Relaxed structures: Tl(0001) on Sr-ended SrHfO3(010) (orthorhombic perovskite structure)

The metal film is strained to fit the substrate, and the learned potential PET-MAD placed it. DFT then relaxed the substrate's upper half and the film's two nearest planes, with the rest of the film rigid.

The strained film alone (40 Tl atoms), relaxed in r2SCAN+rVV10:
40
Lattice="0 5.781 0 -17.2612 0 0 0 0 29.0278" pbc="T T F"
Tl -14.998 0.014 14.811
Tl -8.094 0.028 14.842
Tl -16.724 2.904 14.81
Tl -6.367 2.919 14.849
Tl -4.635 0.029 15.037
Tl -1.194 0.021 15.031
Tl -13.268 2.912 15.043
Tl -9.827 2.921 15.026
Tl -11.548 0.033 15.059
Tl -2.914 2.922 15.057
Tl -15.039 1.962 17.713
Tl -8.069 1.976 17.725
Tl -16.691 4.852 17.711
Tl -6.399 4.868 17.726
Tl -11.55 1.996 17.811
Tl -4.671 1.999 17.774
Tl -1.16 1.994 17.767
Tl -13.307 4.887 17.77
Tl -9.795 4.888 17.77
Tl -2.915 4.886 17.811
Tl -16.731 2.831 20.488
Tl -13.279 2.831 20.488
Tl -9.827 2.831 20.488
Tl -6.374 2.831 20.488
Tl -2.922 2.831 20.488
Tl -15.005 5.721 20.488
Tl -11.553 5.721 20.488
Tl -8.1 5.721 20.488
Tl -4.648 5.721 20.488
Tl -1.196 5.721 20.488
Tl -15.005 1.867 23.247
Tl -11.553 1.867 23.247
Tl -8.1 1.867 23.247
Tl -4.648 1.867 23.247
Tl -1.196 1.867 23.247
Tl -16.731 4.758 23.247
Tl -13.279 4.758 23.247
Tl -9.826 4.758 23.247
Tl -6.374 4.758 23.247
Tl -2.922 4.758 23.247

The substrate's slab alone (12 Hf, 36 O and 12 Sr atoms), relaxed in r2SCAN+rVV10:
60
Lattice="0 5.781 0 -17.2612 0 0 0 0 29.0278" pbc="T T F"
O -15.712 1.549 5.503
O -9.958 1.549 5.503
O -4.205 1.549 5.503
O -15.933 4.439 5.5
O -10.18 4.439 5.5
O -4.426 4.439 5.5
Hf -17.205 2.867 5.801
Hf -11.451 2.867 5.801
Hf -5.697 2.867 5.801
Hf -14.441 5.758 5.801
Hf -8.687 5.758 5.801
Hf -2.933 5.758 5.801
O -12.869 1.367 6.042
O -7.115 1.367 6.042
O -1.362 1.367 6.042
O -13.023 4.258 6.043
O -7.269 4.258 6.043
O -1.515 4.258 6.043
O -14.79 0.087 7.725
O -9.036 0.087 7.725
O -3.282 0.087 7.725
Sr -14.352 2.738 7.725
Sr -8.598 2.738 7.725
Sr -2.845 2.738 7.725
O -16.856 2.977 7.725
O -11.102 2.977 7.725
O -5.348 2.977 7.725
Sr -11.54 5.629 7.725
Sr -5.786 5.629 7.725
Sr -0.032 5.629 7.725
O -12.693 1.203 9.552
O -6.939 1.202 9.552
O -1.186 1.202 9.552
O -13.196 4.093 9.552
O -7.442 4.093 9.552
O -1.688 4.093 9.552
Hf -14.4 0.028 9.819
Hf -8.646 0.028 9.819
Hf -2.892 0.028 9.819
Hf -17.243 2.92 9.819
Hf -11.49 2.92 9.819
Hf -5.736 2.92 9.819
O -15.548 1.732 10.037
O -9.794 1.732 10.037
O -4.04 1.732 10.037
O -16.094 4.622 10.038
O -10.34 4.622 10.038
O -4.587 4.622 10.038
Sr -11.624 0.222 11.657
Sr -5.871 0.222 11.658
Sr -0.117 0.222 11.658
Sr -14.265 3.112 11.657
Sr -8.511 3.112 11.657
Sr -2.758 3.112 11.657
O -11.844 2.755 11.811
O -6.09 2.755 11.811
O -0.337 2.755 11.811
O -14.042 5.645 11.81
O -8.288 5.645 11.81
O -2.534 5.645 11.81

The strained film alone (40 Tl atoms), relaxed in r2SCAN+rVV10:
40
Lattice="0 5.781 0 -17.2612 0 0 0 0 29.0278" pbc="T T F"
Tl -16.739 2.73 14.021
Tl -13.287 2.73 14.021
Tl -9.835 2.73 14.021
Tl -6.383 2.73 14.021
Tl -2.931 2.73 14.021
Tl -15.014 5.621 14.021
Tl -11.561 5.621 14.021
Tl -8.109 5.621 14.021
Tl -4.657 5.621 14.021
Tl -1.205 5.621 14.021
Tl -15.016 1.799 16.845
Tl -11.564 1.799 16.845
Tl -8.111 1.799 16.845
Tl -4.659 1.799 16.845
Tl -1.207 1.799 16.845
Tl -16.742 4.689 16.845
Tl -13.29 4.689 16.845
Tl -9.838 4.689 16.845
Tl -6.385 4.689 16.845
Tl -2.933 4.689 16.845
Tl -16.74 2.719 19.592
Tl -13.287 2.719 19.592
Tl -9.835 2.719 19.592
Tl -6.383 2.719 19.592
Tl -2.931 2.719 19.592
Tl -15.014 5.609 19.592
Tl -11.561 5.609 19.592
Tl -8.109 5.609 19.592
Tl -4.657 5.609 19.592
Tl -1.205 5.609 19.592
Tl -15.014 1.755 22.35
Tl -11.561 1.755 22.35
Tl -8.109 1.755 22.35
Tl -4.657 1.755 22.35
Tl -1.205 1.755 22.35
Tl -16.74 4.646 22.35
Tl -13.287 4.646 22.35
Tl -9.835 4.646 22.35
Tl -6.383 4.646 22.35
Tl -2.931 4.646 22.35
